Relaxed structures: I4/mcm BaTe2(112) on P4/mmm K2PtCl4(201)

1 cell of BaTe2(112) on 1 of K2PtCl4(201), with [11-1] along [010]; the film is strained by +4.9% and +2.9% in the plane and −2.3% along its normal. The learned potential PET-MAD placed the film on the substrate, for up to three pairs of terminations. DFT then relaxed up to 6 Å on each side of the interface, with the rest of the substrate held and the rest of the film rigid, and the same atoms of each slab alone.

The interface (14 Ba, 28 Cl, 14 K, 7 Pt and 28 Te atoms), relaxed in r2SCAN+rVV10:
91
Lattice="6.9727 0 0 0 10.6859 0 0 0 56" pbc="T T F"
Cl 1.605 6.821 7.312
Cl 5.354 6.829 7.305
K 3.475 9.149 7.309
Pt 6.966 7.907 8.541
K 3.485 6.173 9.831
Cl 1.644 9.004 9.765
Cl 5.318 9.01 9.765
Cl 1.653 3.598 9.988
Cl 5.32 3.599 9.987
K 0.002 1.024 10.11
Pt 0 4.665 11.219
Cl 1.641 5.766 12.442
Cl 5.33 5.767 12.444
K 0.001 8.47 12.546
K 3.484 3.175 12.567
Cl 1.654 0.513 12.662
Cl 5.318 0.518 12.659
Pt 0 1.586 13.883
Cl 1.636 2.654 15.123
Cl 5.336 2.654 15.123
K 3.486 0.052 15.204
K 0 5.395 15.204
Cl 1.636 8.136 15.285
Cl 5.336 8.136 15.285
Pt 0 9.204 16.525
K 0 2.327 17.846
K 3.486 7.67 17.846
Cl 1.636 10.272 17.765
Cl 5.336 10.272 17.765
Cl 1.636 5.068 17.927
Cl 5.336 5.068 17.927
Pt 0 6.136 19.167
Cl 1.649 7.232 20.381
Cl 5.315 7.179 20.397
K 3.386 4.506 20.506
K 6.893 9.909 20.48
Cl 5.301 1.974 20.555
Cl 1.609 1.852 20.692
Pt 6.931 3.017 21.828
Cl 5.255 4.197 22.92
K 0.13 6.617 22.959
Cl 1.6 3.939 23.192
K 3.411 0.987 23.277
Cl 5.885 9.274 23.366
Cl 6.07 1.413 24.655
Cl 1.844 8.407 24.819
Pt 0.457 10.283 24.754
K 6.492 4.098 25.723
Cl 2.015 0.735 26.087
Te 4.16 5.924 27.369
Ba 2.106 8.775 27.996
Te 5.557 9.844 28.114
Te 5.686 1.942 28.363
Ba 2.333 3.009 28.384
Te 6.572 5.861 28.817
Te 1.456 0.536 30.655
Te 2.501 7.385 31.379
Ba 6.013 8.546 31.378
Ba 6.097 3.299 31.505
Te 2.56 4.576 31.485
Te 3.692 0.571 32.329
Te 5.447 5.916 33.852
Te 6.541 1.963 34.734
Ba 3.055 3.223 34.73
Ba 3.053 8.606 34.734
Te 6.54 9.868 34.731
Te 0.659 5.913 35.612
Te 2.414 0.573 37.135
Ba 0.02 3.263 38.017
Te 3.507 4.525 38.014
Te 3.508 7.306 38.017
Ba 0.022 8.566 38.013
Te 4.599 0.571 38.894
Te 6.355 5.916 40.417
Te 0.476 1.963 41.3
Ba 3.962 3.223 41.295
Ba 3.961 8.606 41.3
Te 0.475 9.868 41.296
Te 1.567 5.913 42.177
Te 3.322 0.573 43.7
Te 4.473 4.521 44.548
Te 4.476 7.301 44.55
Ba 0.957 3.252 44.603
Ba 0.961 8.582 44.599
Te 5.478 0.573 45.498
Te 0.395 5.924 47.039
Ba 4.801 3.283 47.754
Ba 4.804 8.55 47.753
Te 1.39 1.981 47.913
Te 1.388 9.857 47.91
Te 2.662 5.916 48.655

The strained slab of I4/mcm BaTe2(112) alone (14 Ba and 28 Te atoms), relaxed in r2SCAN+rVV10:
42
Lattice="6.9727 0 0 0 10.6859 0 0 0 34.56" pbc="T T F"
Te 4.299 5.928 6.691
Te 5.595 1.984 7.398
Te 5.575 9.849 7.39
Ba 2.181 3.264 7.534
Ba 2.165 8.578 7.538
Te 6.615 5.915 8.25
Te 1.486 0.585 9.81
Ba 6.016 3.26 10.68
Te 2.51 4.519 10.744
Te 2.515 7.324 10.748
Ba 6.015 8.577 10.675
Te 3.658 0.572 11.589
Te 5.413 5.918 13.112
Te 6.507 1.965 13.995
Ba 3.021 3.225 13.99
Ba 3.019 8.607 13.995
Te 6.506 9.87 13.991
Te 0.625 5.915 14.872
Te 2.38 0.575 16.395
Ba 6.959 3.265 17.277
Te 3.473 4.527 17.274
Te 3.474 7.308 17.278
Ba 6.961 8.568 17.273
Te 4.565 0.572 18.155
Te 6.321 5.918 19.678
Te 0.442 1.965 20.56
Ba 3.929 3.225 20.556
Ba 3.927 8.607 20.56
Te 0.441 9.87 20.557
Te 1.533 5.915 21.438
Te 3.288 0.575 22.96
Te 4.439 4.522 23.809
Te 4.442 7.303 23.81
Ba 0.923 3.254 23.863
Ba 0.926 8.584 23.86
Te 5.444 0.575 24.759
Te 0.361 5.926 26.3
Ba 4.767 3.285 27.014
Ba 4.77 8.552 27.013
Te 1.356 1.983 27.174
Te 1.354 9.859 27.171
Te 2.628 5.918 27.916
